Relaxed structures: P-3m1 CaZn2As2(0001) on P21 HfZrO4(001) [ferroelectric hafnia (100)]

5 cells of CaZn2As2(0001) on 3 of HfZrO4(001), with [1-100] along [110]; the film is strained by +3.7% and −0.3% in the plane and −0.8% along its normal. The learned potential PET-MAD placed the film on the substrate, for up to three pairs of terminations. DFT then relaxed up to 6 Å on each side of the interface, with the rest of the substrate held and the rest of the film rigid, and the same atoms of each slab alone.

The strained slab of P-3m1 CaZn2As2(0001) alone (40 As, 20 Ca and 40 Zn atoms), relaxed in r2SCAN+rVV10:
100
Lattice="5.0394 5.0603 0 -10.0787 5.0603 0 0 0 38.4" pbc="T T F"
Zn -5.328 3.602 6.573
Zn -1.296 4.615 6.573
Zn 2.735 5.627 6.571
Zn -8.352 6.638 6.572
Zn -4.32 7.652 6.573
As -0.612 2.27 6.919
As -7.667 4.294 6.919
As -3.637 5.306 6.919
As 0.396 6.319 6.919
As -6.66 8.342 6.919
Ca -2.972 2.933 8.848
Ca 1.061 3.944 8.846
Ca -5.996 5.969 8.848
Ca -1.966 6.981 8.849
Ca -4.989 10.018 8.848
As -5.314 3.614 10.633
As -1.282 4.625 10.633
As 2.749 5.638 10.634
As -8.338 6.649 10.633
As -4.306 7.662 10.633
Zn -0.596 2.28 11.382
Zn -7.651 4.304 11.382
Zn -3.619 5.316 11.382
Zn 0.412 6.328 11.382
Zn -6.643 8.352 11.382
Zn -5.313 3.606 13.199
Zn -1.282 4.618 13.199
Zn 2.75 5.63 13.199
Zn -8.337 6.642 13.199
Zn -4.305 7.654 13.199
As -0.6 2.271 13.957
As -7.655 4.295 13.957
As -3.623 5.307 13.957
As 0.408 6.319 13.957
As -6.647 8.343 13.957
Ca -2.953 2.944 15.746
Ca 1.078 3.956 15.746
Ca -5.977 5.98 15.746
Ca -1.945 6.992 15.746
Ca -4.969 10.028 15.746
As -5.308 3.618 17.537
As -1.277 4.63 17.537
As 2.755 5.642 17.537
As -8.332 6.654 17.537
As -4.3 7.666 17.537
Zn -0.596 2.28 18.291
Zn -7.651 4.304 18.291
Zn -3.619 5.316 18.291
Zn 0.412 6.328 18.291
Zn -6.643 8.352 18.291
Zn -5.313 3.606 20.108
Zn -1.282 4.618 20.108
Zn 2.75 5.63 20.108
Zn -8.337 6.642 20.108
Zn -4.305 7.654 20.108
As -0.6 2.271 20.866
As -7.655 4.295 20.866
As -3.623 5.307 20.866
As 0.408 6.319 20.866
As -6.647 8.343 20.866
Ca -2.953 2.944 22.655
Ca 1.078 3.956 22.655
Ca -5.977 5.98 22.655
Ca -1.945 6.992 22.655
Ca -4.969 10.028 22.655
As -5.308 3.618 24.446
As -1.277 4.63 24.446
As 2.755 5.642 24.446
As -8.332 6.654 24.446
As -4.3 7.666 24.446
Zn -0.596 2.28 25.201
Zn -7.651 4.304 25.201
Zn -3.619 5.316 25.201
Zn 0.412 6.328 25.201
Zn -6.643 8.352 25.201
Zn -5.313 3.606 27.018
Zn -1.282 4.618 27.018
Zn 2.75 5.63 27.018
Zn -8.337 6.642 27.018
Zn -4.305 7.654 27.018
As -0.598 2.273 27.768
As -7.653 4.298 27.768
As -3.621 5.31 27.768
As 0.41 6.322 27.768
As -6.645 8.346 27.768
Ca -2.941 2.957 29.552
Ca 1.09 3.969 29.552
Ca -5.965 5.993 29.552
Ca -1.933 7.005 29.552
Ca -4.957 10.042 29.552
As -5.305 3.619 31.478
As -1.273 4.631 31.478
As 2.758 5.643 31.478
As -8.328 6.655 31.478
As -4.297 7.668 31.478
Zn -0.587 2.284 31.829
Zn -7.642 4.308 31.829
Zn -3.611 5.32 31.829
Zn 0.421 6.332 31.829
Zn -6.635 8.357 31.829

The interface (40 As, 20 Ca, 24 Hf, 96 O, 40 Zn and 24 Zr atoms), relaxed in r2SCAN+rVV10:
244
Lattice="5.0394 5.0603 0 -10.0787 5.0603 0 0 0 61.44" pbc="T T F"
O -0.033 1.251 6.75
O -5.072 6.311 6.75
O -0.033 6.311 6.75
O -7.528 3.938 6.925
O -2.488 3.938 6.925
O 2.551 3.938 6.925
Zr -1.22 2.526 7.708
Zr -6.26 7.587 7.708
Zr -1.22 7.587 7.708
Zr -8.858 5.111 7.859
Zr -3.819 5.111 7.859
Zr 1.22 5.111 7.859
O -2.753 1.614 8.561
O -7.792 6.674 8.561
O -2.753 6.674 8.561
O -5.121 3.786 8.831
O -0.081 3.786 8.831
O -5.121 8.847 8.831
O -0.124 1.265 9.355
O -5.163 6.325 9.355
O -0.124 6.325 9.355
O -7.767 4.186 9.679
O -2.727 4.186 9.679
O 2.312 4.186 9.679
Hf -3.839 2.529 10.286
Hf 1.201 2.529 10.286
Hf -3.839 7.589 10.286
Hf -6.219 5.081 10.603
Hf -1.18 5.081 10.603
Hf 3.86 5.081 10.603
O -2.212 1.747 11.18
O -7.251 6.807 11.18
O -2.212 6.807 11.18
O -4.85 3.791 11.589
O 0.189 3.791 11.589
O -4.85 8.852 11.589
O 0.182 1.266 11.905
O -4.858 6.327 11.905
O 0.182 6.327 11.905
O -7.185 4.362 12.392
O -2.145 4.362 12.392
O 2.894 4.362 12.392
Zr -1.181 2.51 12.922
Zr -6.22 7.57 12.922
Zr -1.181 7.57 12.922
Zr -8.904 5.04 13.253
Zr -3.864 5.04 13.253
Zr 1.175 5.04 13.253
O -2.9 1.832 13.783
O -7.939 6.892 13.783
O -2.9 6.892 13.783
O -5.237 3.784 14.326
O -0.197 3.784 14.326
O -5.237 8.844 14.326
O -0.206 1.252 14.496
O -5.246 6.313 14.496
O -0.206 6.313 14.496
O -7.906 4.335 15.021
O -2.866 4.335 15.021
O 2.173 4.335 15.021
Hf -3.876 2.516 15.543
Hf 1.164 2.516 15.543
Hf -3.876 7.576 15.543
Hf -6.208 5.046 15.879
Hf -1.168 5.046 15.879
Hf 3.871 5.046 15.879
O -2.177 1.805 16.401
O -7.217 6.865 16.401
O -2.177 6.865 16.401
O -4.837 3.782 16.926
O 0.202 3.782 16.926
O -4.837 8.843 16.926
O 0.193 1.254 17.096
O -4.846 6.314 17.096
O 0.193 6.314 17.096
O -7.183 4.362 17.639
O -2.144 4.362 17.639
O 2.895 4.362 17.639
Zr -1.18 2.51 18.169
Zr -6.219 7.57 18.169
Zr -1.18 7.57 18.169
Zr -8.902 5.04 18.5
Zr -3.863 5.04 18.5
Zr 1.176 5.04 18.5
O -2.899 1.832 19.03
O -7.938 6.892 19.03
O -2.899 6.892 19.03
O -5.236 3.784 19.573
O -0.196 3.784 19.573
O -5.236 8.844 19.573
O -0.205 1.252 19.742
O -5.245 6.313 19.742
O -0.205 6.313 19.742
O -7.905 4.335 20.268
O -2.865 4.335 20.268
O 2.174 4.335 20.268
Hf -3.874 2.516 20.79
Hf 1.165 2.516 20.79
Hf -3.874 7.576 20.79
Hf -6.206 5.046 21.126
Hf -1.167 5.046 21.126
Hf 3.872 5.046 21.126
O -2.176 1.805 21.647
O -7.216 6.865 21.647
O -2.176 6.865 21.647
O -4.85 3.796 22.111
O 0.199 3.795 22.118
O -4.839 8.849 22.134
O 0.193 6.317 22.402
O 0.17 1.247 22.453
O -4.888 6.309 22.47
O -7.203 4.318 22.895
O -2.179 4.31 22.87
O 2.886 4.311 22.864
Zr -1.205 2.533 23.431
Zr -1.17 7.594 23.436
Zr -6.25 7.604 23.468
Zr 1.224 5.054 23.73
Zr -8.863 5.045 23.793
Zr -3.864 5.008 23.768
O -2.776 1.702 24.347
O -2.797 6.751 24.328
O -7.874 6.8 24.357
O -5.034 3.643 24.655
O -0.086 3.752 24.664
O -5.091 8.769 24.731
O -0.062 6.263 25.156
O -0.12 1.159 25.35
O -5.164 6.176 25.425
O -2.712 4.116 25.514
O 2.37 4.149 25.483
O -7.694 4.199 25.561
Hf -3.806 2.548 26.137
Hf 1.126 2.66 26.121
Hf -3.712 7.548 26.099
Hf -1.201 5.089 26.3
Hf 3.874 4.907 26.494
Hf -6.396 5.114 26.695
O -2.266 6.593 27.011
O -2.427 1.367 27.093
O 0.03 3.907 27.24
O -7.637 6.69 27.178
O -5.012 3.736 27.253
O -4.878 8.649 27.299
Zn 2.742 6.126 29.204
Zn 1.886 1.917 29.275
Zn -5.097 3.841 29.31
Zn -4.348 8.111 29.262
As -7.472 4.602 29.587
Zn -1.208 4.867 29.577
As 3.406 3.769 29.8
As -3.566 5.678 29.82
As 0.45 6.595 29.883
As -0.493 2.531 29.959
Ca -5.893 6.308 31.633
Ca 0.117 0.251 31.694
Ca -2.909 3.239 31.723
Ca 1.166 4.288 31.732
Ca -1.886 7.355 31.665
As -4.229 8.012 33.448
As 1.836 1.926 33.463
As -5.24 3.967 33.47
As -1.21 4.975 33.469
As 2.832 5.983 33.499
Zn -0.519 2.626 34.223
Zn 3.512 3.638 34.223
Zn -7.574 4.65 34.223
Zn -3.543 5.662 34.223
Zn 0.489 6.674 34.223
Zn 1.819 1.928 36.04
Zn -5.237 3.952 36.04
Zn -1.205 4.964 36.04
Zn 2.827 5.976 36.04
Zn -4.229 8 36.04
As -0.523 2.617 36.798
As 3.508 3.629 36.798
As -7.578 4.641 36.798
As -3.547 5.653 36.798
As 0.485 6.665 36.798
Ca 0.147 0.254 38.587
Ca -2.877 3.29 38.587
Ca 1.155 4.302 38.587
Ca -5.9 6.326 38.587
Ca -1.869 7.338 38.587
As 1.824 1.94 40.378
As -5.231 3.964 40.378
As -1.2 4.976 40.378
As 2.831 5.988 40.378
As -4.224 8.012 40.378
Zn -0.519 2.626 41.132
Zn 3.512 3.638 41.132
Zn -7.574 4.65 41.132
Zn -3.543 5.662 41.132
Zn 0.489 6.674 41.132
Zn 1.819 1.928 42.949
Zn -5.237 3.952 42.949
Zn -1.205 4.964 42.949
Zn 2.827 5.976 42.949
Zn -4.229 8 42.949
As -0.523 2.617 43.708
As 3.508 3.629 43.708
As -7.578 4.641 43.708
As -3.547 5.653 43.708
As 0.485 6.665 43.708
Ca 0.147 0.254 45.496
Ca -2.877 3.29 45.496
Ca 1.155 4.302 45.496
Ca -5.9 6.326 45.496
Ca -1.869 7.338 45.496
As 1.824 1.94 47.287
As -5.231 3.964 47.287
As -1.2 4.976 47.287
As 2.831 5.988 47.287
As -4.224 8.012 47.287
Zn -0.519 2.626 48.042
Zn 3.512 3.638 48.042
Zn -7.574 4.65 48.042
Zn -3.543 5.662 48.042
Zn 0.489 6.674 48.042
Zn 1.819 1.928 49.859
Zn -5.237 3.952 49.859
Zn -1.205 4.964 49.859
Zn 2.827 5.976 49.859
Zn -4.229 8 49.859
As -0.521 2.62 50.609
As 3.51 3.632 50.609
As -7.576 4.644 50.609
As -3.545 5.656 50.609
As 0.487 6.668 50.609
Ca 0.159 0.267 52.393
Ca -2.865 3.304 52.393
Ca 1.167 4.316 52.393
Ca -5.888 6.34 52.393
Ca -1.857 7.352 52.393
As 1.827 1.942 54.319
As -5.228 3.966 54.319
As -1.197 4.978 54.319
As 2.835 5.99 54.319
As -4.22 8.014 54.319
Zn -0.511 2.631 54.67
Zn 3.521 3.643 54.67
Zn -7.566 4.655 54.67
Zn -3.534 5.667 54.67
Zn 0.497 6.679 54.67
